Relaxed structures: Fd-3m YPt2(111) on P63/mmc AlTi4N3(0001)

4 cells of YPt2(111) on 13 of AlTi4N3(0001), with [1-10] along [7-5-20]; the film is strained by −0.5% and −0.5% in the plane and +0.5% along its normal. The learned potential PET-MAD placed the film on the substrate, for up to three pairs of terminations. DFT then relaxed up to 6 Å on each side of the interface, with the rest of the substrate held and the rest of the film rigid, and the same atoms of each slab alone.

The interface (13 Al, 39 N, 48 Pt, 52 Ti and 24 Y atoms), relaxed in r2SCAN+rVV10:
176
Lattice="-2.9785 10.3178 0 -7.4462 -7.7383 0 0 0 38.4" pbc="T T F"
Al -7.45 -4.304 7.662
Al -4.472 -4.304 7.662
Al -8.939 -1.724 7.662
Al -5.961 -1.724 7.662
Al -2.982 -1.724 7.662
Al -7.45 0.855 7.662
Al -4.472 0.855 7.662
Al -1.493 0.855 7.662
Al -8.939 3.435 7.662
Al -5.961 3.435 7.662
Al -2.982 3.435 7.662
Al -4.472 6.014 7.662
Al -2.982 8.594 7.662
Ti -5.961 -5.16 9.884
Ti -7.45 -2.581 9.884
Ti -4.472 -2.581 9.884
Ti -8.94 -0.001 9.884
Ti -5.961 -0.001 9.884
Ti -2.983 -0.001 9.884
Ti -0.004 -0.001 9.884
Ti -7.45 2.578 9.884
Ti -4.472 2.578 9.884
Ti -1.494 2.578 9.884
Ti -5.961 5.157 9.884
Ti -2.983 5.157 9.884
Ti -4.472 7.737 9.884
N -7.45 -6.019 11.036
N -5.961 -3.44 11.036
N -7.45 -0.861 11.036
N -4.471 -0.861 11.036
N -1.493 -0.861 11.036
N -8.939 1.719 11.036
N -5.961 1.719 11.036
N -2.982 1.719 11.036
N -7.45 4.298 11.036
N -4.471 4.298 11.036
N -1.493 4.298 11.036
N -5.961 6.878 11.036
N -2.982 6.878 11.036
Ti -7.453 -4.3 12.232
Ti -4.474 -4.3 12.232
Ti -8.942 -1.721 12.232
Ti -5.964 -1.721 12.232
Ti -2.985 -1.721 12.232
Ti -7.453 0.859 12.232
Ti -4.474 0.859 12.232
Ti -1.496 0.859 12.232
Ti -8.942 3.438 12.232
Ti -5.964 3.438 12.232
Ti -2.985 3.438 12.232
Ti -4.474 6.018 12.232
Ti -2.985 8.597 12.232
N -5.961 -5.158 13.485
N -7.452 -2.582 13.479
N -4.482 -2.579 13.478
N -8.939 0.008 13.468
N -5.965 0.004 13.474
N -2.984 -0.005 13.475
N 0 0.001 13.478
N -7.446 2.59 13.478
N -4.467 2.582 13.476
N -1.488 2.572 13.477
N -5.963 5.162 13.479
N -2.978 5.155 13.469
N -4.478 7.736 13.469
Ti -7.427 -6.03 14.749
Ti -5.982 -3.454 14.749
Ti -4.48 -0.853 14.729
Ti -1.498 -0.866 14.729
Ti -7.46 -0.849 14.729
Ti -8.916 1.723 14.741
Ti -5.953 1.726 14.73
Ti -2.981 1.709 14.73
Ti -7.452 4.327 14.748
Ti -4.459 4.302 14.732
Ti -1.501 4.277 14.741
Ti -5.978 6.896 14.741
Ti -2.981 6.88 14.722
N -8.961 -1.722 15.897
N -6.01 -1.71 15.929
N -1.471 0.817 15.934
N -5.925 3.482 15.934
N -4.463 6.045 15.897
N -2.964 8.584 15.898
N -7.451 -4.323 15.974
N -4.491 -4.279 15.969
N -2.991 -1.723 15.951
N -7.448 0.875 15.952
N -4.47 0.862 15.952
N -2.971 3.434 15.955
N -8.913 3.456 15.973
Ti -7.518 -2.588 17.076
Ti -4.536 -2.506 17.064
Ti -8.932 -0.021 17.075
Ti -5.975 0.024 17.088
Ti -2.988 -0.02 17.088
Ti -10.374 2.532 17.077
Ti -1.513 2.493 17.064
Ti -7.355 2.613 17.063
Ti -4.444 2.585 17.089
Ti -5.939 5.238 17.076
Ti -3.003 5.18 17.07
Ti -4.444 7.761 17.071
Ti -5.951 -5.143 17.183
Pt -4.632 -0.697 19.182
Pt -3.043 1.487 19.195
Pt -5.726 1.777 19.187
Pt -1.714 5.937 19.183
Pt -4.421 6.244 19.189
Pt -2.809 8.43 19.183
Pt -4.027 -3.383 19.317
Pt -8.359 2.58 19.314
Pt -1.018 3.345 19.331
Pt -6.524 -2.556 19.369
Pt -0.496 0.768 19.374
Pt -6.393 4.335 19.366
Y -2.24 -1.333 20.565
Y -7.467 0.017 20.552
Y -3.688 3.886 20.565
Y -5.956 -5.165 20.733
Pt -8.188 -2.841 21.525
Pt -4.467 0.859 21.462
Pt -9.812 2.063 21.528
Pt -5.827 5.93 21.525
Y -2.97 6.883 22.001
Y -5.18 -2.104 22.065
Y -1.542 1.728 22.064
Y -6.677 2.967 22.064
Pt -7.154 -4.195 23.639
Pt -9.154 3.628 23.646
Pt -2.297 4.335 23.641
Pt -5.493 7.567 23.625
Pt -4.503 -4.591 23.667
Pt -3.338 -0.201 23.685
Pt -5.968 0.404 23.671
Pt -8.585 0.982 23.655
Pt -4.126 2.38 23.678
Pt -7.765 -1.582 23.809
Pt -4.911 4.945 23.8
Pt -3.696 9.559 23.801
Y -5.21 -2.149 25.344
Y -1.487 1.72 25.344
Y -6.699 3.01 25.344
Y -2.976 6.879 25.344
Pt -5.955 -5.159 25.905
Pt -2.232 -1.29 25.905
Pt -7.444 0 25.905
Pt -3.721 3.869 25.905
Y -8.189 -3.009 26.378
Y -4.466 0.86 26.378
Y -9.678 2.15 26.378
Y -5.955 6.019 26.378
Pt -7.454 -5.58 28.108
Pt -5.579 -3.649 28.108
Pt -3.731 -1.711 28.108
Pt -6.334 -1.08 28.114
Pt -8.943 -0.421 28.108
Pt -1.855 0.22 28.108
Pt -7.068 1.51 28.108
Pt -2.611 2.789 28.114
Pt -5.22 3.448 28.108
Pt -7.824 4.079 28.114
Pt -3.345 5.379 28.108
Pt -4.101 7.948 28.114
Y -8.187 -3.01 29.612
Y -4.463 0.86 29.612
Y -9.676 2.149 29.612
Y -5.953 6.018 29.612
Pt -5.215 -2.152 30.398
Pt -1.492 1.717 30.398
Pt -6.705 3.006 30.398
Pt -2.982 6.876 30.398
Y -5.951 -5.159 30.769
Y -2.228 -1.29 30.769
Y -7.44 0 30.769
Y -3.717 3.869 30.769

The strained slab of Fd-3m YPt2(111) alone (48 Pt and 24 Y atoms), relaxed in r2SCAN+rVV10:
72
Lattice="-2.9785 10.3178 0 -7.4462 -7.7383 0 0 0 25.6" pbc="T T F"
Pt -4.1 -3.212 7.14
Pt -6.667 -2.578 7.14
Pt -4.834 -0.673 7.117
Pt -0.376 0.657 7.14
Pt -2.944 1.291 7.14
Pt -5.589 1.947 7.14
Pt -8.156 2.581 7.14
Pt -1.111 3.196 7.117
Pt -6.323 4.486 7.117
Pt -1.866 5.816 7.14
Pt -4.433 6.45 7.14
Pt -2.6 8.355 7.117
Y -5.946 -5.167 8.31
Y -2.223 -1.298 8.31
Y -7.435 -0.008 8.31
Y -3.712 3.861 8.31
Pt -8.182 -3.029 9.241
Pt -4.459 0.84 9.241
Pt -9.672 2.13 9.241
Pt -5.949 5.999 9.241
Y -5.2 -2.15 9.767
Y -1.477 1.719 9.767
Y -6.689 3.009 9.767
Y -2.966 6.878 9.767
Pt -7.061 -4.077 11.429
Pt -7.805 -1.498 11.401
Pt -3.338 -0.208 11.429
Pt -5.941 0.436 11.428
Pt -8.55 1.082 11.429
Pt -4.082 2.371 11.401
Pt -9.294 3.661 11.401
Pt -2.218 4.305 11.428
Pt -4.827 4.951 11.429
Pt -7.431 5.595 11.428
Pt -5.571 7.53 11.401
Pt -3.707 9.464 11.428
Y -5.2 -2.151 13.051
Y -1.476 1.718 13.051
Y -6.689 3.008 13.051
Y -2.966 6.877 13.051
Pt -5.944 -5.161 13.613
Pt -2.221 -1.292 13.613
Pt -7.433 -0.003 13.613
Pt -3.71 3.867 13.613
Y -8.178 -3.011 14.085
Y -4.455 0.858 14.085
Y -9.667 2.147 14.085
Y -5.944 6.017 14.085
Pt -7.444 -5.582 15.815
Pt -5.568 -3.652 15.815
Pt -3.721 -1.713 15.815
Pt -6.324 -1.082 15.822
Pt -8.933 -0.424 15.815
Pt -1.845 0.218 15.815
Pt -7.057 1.507 15.815
Pt -2.601 2.787 15.822
Pt -5.21 3.446 15.815
Pt -7.813 4.077 15.822
Pt -3.334 5.376 15.815
Pt -4.09 7.946 15.822
Y -8.176 -3.012 17.319
Y -4.453 0.857 17.319
Y -9.665 2.147 17.319
Y -5.942 6.016 17.319
Pt -5.205 -2.155 18.105
Pt -1.482 1.714 18.105
Pt -6.694 3.004 18.105
Pt -2.971 6.873 18.105
Y -5.94 -5.161 18.476
Y -2.217 -1.292 18.476
Y -7.429 -0.003 18.476
Y -3.706 3.867 18.476

The interface (13 Al, 39 N, 48 Pt, 52 Ti and 24 Y atoms), relaxed in r2SCAN+rVV10:
176
Lattice="-2.9785 10.3178 0 -7.4462 -7.7383 0 0 0 36" pbc="T T F"
Ti -5.955 -5.165 6.538
Ti -7.444 -2.586 6.538
Ti -4.466 -2.586 6.538
Ti -8.934 -0.006 6.538
Ti -5.955 -0.006 6.538
Ti -2.977 -0.006 6.538
Ti -7.444 2.573 6.538
Ti -4.466 2.573 6.538
Ti -1.487 2.573 6.538
Ti -5.955 5.153 6.538
Ti -2.977 5.153 6.538
Ti -4.466 7.732 6.538
Ti -2.977 10.312 6.538
N -7.445 -4.3 7.672
N -4.466 -4.3 7.672
N -8.934 -1.72 7.672
N -5.956 -1.72 7.672
N -2.977 -1.72 7.672
N -7.445 0.859 7.672
N -4.466 0.859 7.672
N -1.488 0.859 7.672
N -8.934 3.439 7.672
N -5.956 3.439 7.672
N -2.977 3.439 7.672
N -4.466 6.018 7.672
N -2.977 8.597 7.672
Ti -7.446 -6.02 8.903
Ti -5.956 -3.44 8.903
Ti -7.446 -0.861 8.903
Ti -4.467 -0.861 8.903
Ti -1.489 -0.861 8.903
Ti -8.935 1.719 8.903
Ti -5.956 1.719 8.903
Ti -2.978 1.719 8.903
Ti -7.446 4.298 8.903
Ti -4.467 4.298 8.903
Ti -1.489 4.298 8.903
Ti -5.956 6.878 8.903
Ti -2.978 6.877 8.903
N -5.953 -5.16 10.141
N -7.442 -2.581 10.141
N -4.464 -2.581 10.141
N -8.931 -0.001 10.141
N -5.953 -0.001 10.141
N -2.974 -0.001 10.141
N -10.421 2.578 10.141
N -7.442 2.578 10.141
N -4.464 2.578 10.141
N -1.485 2.578 10.141
N -5.953 5.158 10.141
N -2.974 5.158 10.141
N -4.463 7.737 10.141
Ti -7.443 -4.301 11.394
Ti -4.458 -4.304 11.398
Ti -8.932 -1.709 11.4
Ti -5.956 -1.72 11.388
Ti -2.982 -1.725 11.399
Ti -7.442 0.861 11.388
Ti -4.461 0.858 11.389
Ti -1.485 0.86 11.394
Ti -8.932 3.442 11.394
Ti -5.945 3.434 11.4
Ti -2.975 3.445 11.399
Ti -4.463 6.018 11.403
Ti -2.979 8.594 11.398
N -7.443 -6.019 12.584
N -5.964 -3.449 12.598
N -7.457 -0.857 12.598
N -4.46 -0.876 12.597
N -1.489 -0.869 12.596
N -8.934 1.733 12.598
N -5.942 1.729 12.597
N -2.961 1.715 12.599
N -7.434 4.299 12.597
N -4.446 4.296 12.616
N -1.489 4.304 12.597
N -5.962 6.863 12.614
N -2.981 6.893 12.615
Ti -5.956 -5.178 13.731
Ti -7.458 -2.576 13.748
Ti -4.49 -2.606 13.749
Ti -8.941 0.038 13.749
Ti -5.954 0 13.669
Ti -2.971 -0.014 13.747
Ti -0.014 0.012 13.731
Ti -7.432 2.591 13.749
Ti -4.429 2.568 13.749
Ti -1.467 2.584 13.735
Ti -5.934 5.138 13.759
Ti -2.964 5.186 13.762
Ti -4.491 7.734 13.759
Al -6.057 -1.671 15.937
Al -4.449 0.734 15.936
Al -7.343 0.927 15.939
Al -4.436 -4.547 15.97
Al -7.325 -4.239 15.961
Al -3.167 -1.805 15.974
Al -8.915 -1.501 15.984
Al -1.599 0.899 15.963
Al -8.935 3.315 15.955
Al -5.772 3.309 15.982
Al -2.769 3.595 15.975
Al -3.187 8.689 15.967
Al -4.466 6.018 16.102
Pt -1.261 2.636 17.849
Pt -5.976 -5.394 17.871
Pt -4.686 -0.964 17.928
Pt -7.406 -0.622 17.918
Pt -0.149 0.131 17.853
Pt -5.745 1.566 17.917
Pt -4.034 -3.541 18.175
Pt -2.053 -1.736 18.162
Pt -3.832 3.412 18.182
Pt -6.382 4.235 18.178
Pt -1.932 5.216 18.184
Pt -2.521 7.828 18.174
Y -6.695 -3.023 19.322
Y -2.948 0.845 19.32
Y -8.177 2.153 19.311
Y -4.449 6.012 19.53
Pt -7.451 -6.024 20.145
Pt -3.719 -1.982 20.289
Pt -8.734 -0.913 20.29
Pt -5.33 2.876 20.291
Y -5.934 0.003 20.735
Y -2.19 3.796 20.813
Y -7.499 5.173 20.81
Y -3.656 9.077 20.804
Pt -7.062 -4.531 22.423
Pt -5.276 -2.523 22.397
Pt -8.44 0.645 22.436
Pt -1.458 1.247 22.425
Pt -4.073 1.88 22.433
Pt -9.263 3.208 22.39
Pt -4.706 4.502 22.381
Pt -3.016 6.589 22.387
Pt -5.67 7.008 22.42
Pt -7.909 -1.988 22.546
Pt -3.301 -0.697 22.545
Pt -6.646 2.647 22.557
Y -5.936 -0.003 24.09
Y -2.213 3.866 24.09
Y -7.426 5.156 24.09
Y -3.703 9.025 24.09
Pt -6.681 -3.013 24.652
Pt -2.958 0.856 24.652
Pt -8.17 2.146 24.652
Pt -4.447 6.015 24.652
Y -7.426 -6.022 25.125
Y -3.703 -2.153 25.125
Y -8.915 -0.863 25.125
Y -5.192 3.006 25.125
Pt -5.571 -4.093 26.861
Pt -8.18 -3.434 26.854
Pt -6.305 -1.504 26.854
Pt -1.848 -0.224 26.861
Pt -4.457 0.435 26.854
Pt -7.061 1.066 26.861
Pt -9.669 1.724 26.854
Pt -2.582 2.366 26.854
Pt -7.794 3.655 26.854
Pt -3.338 4.935 26.861
Pt -5.946 5.594 26.854
Pt -4.071 7.524 26.854
Y -7.424 -6.023 28.358
Y -3.7 -2.154 28.358
Y -8.913 -0.864 28.358
Y -5.19 3.005 28.358
Pt -5.942 -0.007 29.144
Pt -2.218 3.862 29.144
Pt -7.431 5.152 29.144
Pt -3.708 9.021 29.144
Y -6.677 -3.013 29.515
Y -2.954 0.856 29.515
Y -8.166 2.145 29.515
Y -4.443 6.015 29.515

The interface (13 Al, 39 N, 48 Pt, 52 Ti and 24 Y atoms), relaxed in r2SCAN+rVV10:
176
Lattice="-2.9785 10.3178 0 -7.4462 -7.7383 0 0 0 36" pbc="T T F"
Al -7.45 -4.304 6.535
Al -4.472 -4.304 6.535
Al -8.939 -1.724 6.535
Al -5.961 -1.724 6.535
Al -2.982 -1.724 6.535
Al -7.45 0.855 6.535
Al -4.472 0.855 6.535
Al -1.493 0.855 6.535
Al -8.939 3.435 6.535
Al -5.961 3.435 6.535
Al -2.982 3.435 6.535
Al -4.472 6.014 6.535
Al -2.982 8.594 6.535
Ti -5.961 -5.16 8.756
Ti -7.45 -2.581 8.756
Ti -4.472 -2.581 8.756
Ti -8.94 -0.001 8.756
Ti -5.961 -0.001 8.756
Ti -2.983 -0.001 8.756
Ti -0.004 -0.001 8.756
Ti -7.45 2.578 8.756
Ti -4.472 2.578 8.756
Ti -1.494 2.578 8.756
Ti -5.961 5.157 8.756
Ti -2.983 5.157 8.756
Ti -4.472 7.737 8.756
N -7.45 -6.019 9.909
N -5.961 -3.44 9.909
N -7.45 -0.861 9.909
N -4.471 -0.861 9.909
N -1.493 -0.861 9.909
N -8.939 1.719 9.909
N -5.961 1.719 9.909
N -2.982 1.719 9.909
N -7.45 4.298 9.909
N -4.471 4.298 9.909
N -1.493 4.298 9.909
N -5.961 6.878 9.909
N -2.982 6.878 9.909
Ti -7.453 -4.3 11.104
Ti -4.474 -4.3 11.104
Ti -8.942 -1.721 11.104
Ti -5.964 -1.721 11.104
Ti -2.985 -1.721 11.104
Ti -7.453 0.859 11.104
Ti -4.474 0.859 11.104
Ti -1.496 0.859 11.104
Ti -8.942 3.438 11.104
Ti -5.964 3.438 11.104
Ti -2.985 3.438 11.104
Ti -4.474 6.018 11.104
Ti -2.985 8.597 11.104
N -5.966 -5.155 12.349
N -4.469 -2.583 12.344
N -8.941 -0.003 12.349
N -5.969 -0.003 12.349
N -2.989 0 12.344
N -0.003 0.009 12.349
N -7.451 2.58 12.343
N -4.47 2.582 12.348
N -5.954 5.155 12.349
N -4.471 7.744 12.344
N -7.451 -2.58 12.353
N -1.495 2.581 12.353
N -2.981 5.16 12.353
Ti -7.442 -6.012 13.621
Ti -5.962 -3.437 13.613
Ti -7.463 -0.853 13.621
Ti -4.487 -0.864 13.598
Ti -1.491 -0.843 13.598
Ti -8.955 1.719 13.598
Ti -5.952 1.709 13.598
Ti -2.985 1.718 13.612
Ti -7.447 4.314 13.595
Ti -4.472 4.287 13.619
Ti -1.494 4.299 13.607
Ti -5.949 6.868 13.6
Ti -2.986 6.881 13.612
N -7.433 -4.289 14.836
N -4.444 -4.295 14.813
N -8.951 -1.705 14.835
N -5.967 -1.716 14.816
N -2.98 -1.718 14.766
N -7.457 0.839 14.816
N -4.484 0.842 14.813
N -1.49 0.871 14.815
N -5.933 3.449 14.815
N -2.983 3.425 14.834
N -8.957 3.464 14.816
N -4.465 6.018 14.815
N -2.993 8.625 14.814
Ti -7.448 2.59 15.791
Ti -4.431 -2.577 15.911
Ti -7.465 -2.547 15.95
Ti -3.002 -0.023 15.909
Ti -1.463 2.591 15.945
Ti -2.988 5.141 15.943
Ti -4.479 7.782 15.913
Ti -7.444 -7.7 15.992
Ti -5.933 -5.128 16.005
Ti -8.961 0.026 16.006
Ti -5.98 -0.005 15.987
Ti -4.465 2.558 16.006
Ti -5.932 5.152 15.984
Pt -2.976 -1.705 18.188
Pt -7.006 -5.71 18.253
Pt -7.947 -0.656 18.252
Pt -4.406 3.757 18.257
Y -7.448 2.561 18.387
Y -5.885 -2.689 18.488
Y -2.364 1.3 18.486
Y -3.65 6.559 18.49
Y -1.482 4.302 19.22
Y -5.255 0.38 19.27
Y -6.624 5.569 19.262
Y -3.009 9.539 19.276
Pt -7.831 1.055 20.74
Pt -5.935 3.019 20.744
Pt -6.367 -4.13 20.832
Pt -4.409 -2.207 20.839
Pt -2.668 -0.229 20.829
Pt -3.377 2.422 20.841
Pt -8.581 3.676 20.752
Pt -2.16 6.86 20.844
Pt -4.809 7.589 20.831
Pt -7.029 -1.474 20.885
Pt -0.743 1.694 20.88
Pt -4.123 4.957 20.888
Y -5.214 0.436 22.517
Y -1.485 4.295 22.505
Y -6.702 5.575 22.514
Y -2.962 9.46 22.521
Pt -5.937 -2.611 23.039
Pt -2.26 1.289 23.04
Pt -7.433 2.583 22.99
Pt -3.7 6.487 23.04
Y -6.695 -5.581 23.565
Y -2.972 -1.712 23.565
Y -8.184 -0.422 23.565
Y -4.461 3.447 23.565
Pt -4.834 -3.645 25.221
Pt -7.44 -2.999 25.219
Pt -5.577 -1.066 25.22
Pt -1.111 0.224 25.221
Pt -3.716 0.87 25.219
Pt -6.323 1.513 25.221
Pt -8.929 2.159 25.219
Pt -1.854 2.803 25.22
Pt -7.066 4.093 25.22
Pt -2.6 5.383 25.221
Pt -5.206 6.029 25.219
Pt -3.343 7.962 25.22
Y -6.691 -5.579 26.92
Y -2.968 -1.71 26.92
Y -8.18 -0.42 26.92
Y -4.457 3.449 26.92
Pt -5.205 0.437 27.38
Pt -1.482 4.306 27.38
Pt -6.694 5.596 27.38
Pt -2.971 9.465 27.38
Y -5.947 -2.568 28.387
Y -2.224 1.301 28.387
Y -7.436 2.591 28.387
Y -3.713 6.46 28.387
Pt -7.06 -7.053 29.511
Pt -5.229 -5.153 29.516
Pt -7.79 -4.517 29.517
Pt -3.337 -3.184 29.511
Pt -8.549 -1.895 29.511
Pt -1.506 -1.284 29.516
Pt -4.067 -0.648 29.517
Pt -6.718 0.006 29.516
Pt -9.279 0.641 29.517
Pt -4.826 1.975 29.511
Pt -2.995 3.875 29.516
Pt -5.556 4.511 29.517

The strained slab of Fd-3m YPt2(111) alone (48 Pt and 24 Y atoms), relaxed in r2SCAN+rVV10:
72
Lattice="-2.9785 10.3178 0 -7.4462 -7.7383 0 0 0 25.6" pbc="T T F"
Y -5.925 -2.507 7.109
Y -2.201 1.256 7.117
Y -7.429 2.578 7.119
Y -3.755 6.44 7.116
Pt -6.76 -5.768 7.528
Pt -2.978 -1.768 7.529
Pt -8.09 -0.472 7.53
Pt -4.54 3.484 7.53
Y -1.474 4.329 8.331
Y -6.688 5.611 8.348
Y -2.956 9.466 8.342
Y -5.192 0.463 8.372
Pt -6.314 -4.018 9.652
Pt -3.293 2.349 9.728
Pt -2.257 6.874 9.743
Pt -4.473 -2.065 9.825
Pt -2.514 -0.22 9.764
Pt -7.877 1.112 9.768
Pt -5.914 2.95 9.837
Pt -8.49 3.734 9.836
Pt -4.083 4.912 9.829
Pt -4.879 7.48 9.818
Pt -7.092 -1.458 9.882
Pt -0.681 1.749 9.885
Y -1.482 4.282 11.536
Y -6.696 5.574 11.549
Y -2.972 9.44 11.544
Y -5.206 0.416 11.561
Pt -5.949 -2.645 12.01
Pt -2.262 1.284 12.013
Pt -7.44 2.556 12.023
Pt -3.692 6.457 12.016
Y -6.693 -5.593 12.553
Y -2.97 -1.724 12.553
Y -8.182 -0.434 12.553
Y -4.459 3.435 12.553
Pt -4.832 -3.657 14.209
Pt -7.437 -3.011 14.207
Pt -5.575 -1.078 14.208
Pt -1.108 0.212 14.209
Pt -3.714 0.858 14.207
Pt -6.321 1.501 14.209
Pt -8.927 2.147 14.207
Pt -1.852 2.791 14.208
Pt -7.064 4.081 14.208
Pt -2.598 5.371 14.209
Pt -5.203 6.017 14.207
Pt -3.341 7.95 14.208
Y -6.689 -5.591 15.909
Y -2.966 -1.722 15.909
Y -8.178 -0.432 15.909
Y -4.455 3.437 15.909
Pt -5.203 0.425 16.369
Pt -1.48 4.294 16.369
Pt -6.692 5.584 16.369
Pt -2.969 9.453 16.369
Y -5.944 -2.58 17.375
Y -2.221 1.289 17.375
Y -7.434 2.579 17.375
Y -3.711 6.448 17.375
Pt -7.057 -7.065 18.5
Pt -5.226 -5.165 18.504
Pt -7.788 -4.529 18.505
Pt -3.334 -3.196 18.5
Pt -8.547 -1.907 18.5
Pt -1.503 -1.296 18.504
Pt -4.065 -0.66 18.505
Pt -6.716 -0.006 18.504
Pt -9.277 0.629 18.505
Pt -4.824 1.963 18.5
Pt -2.993 3.863 18.504
Pt -5.554 4.499 18.505
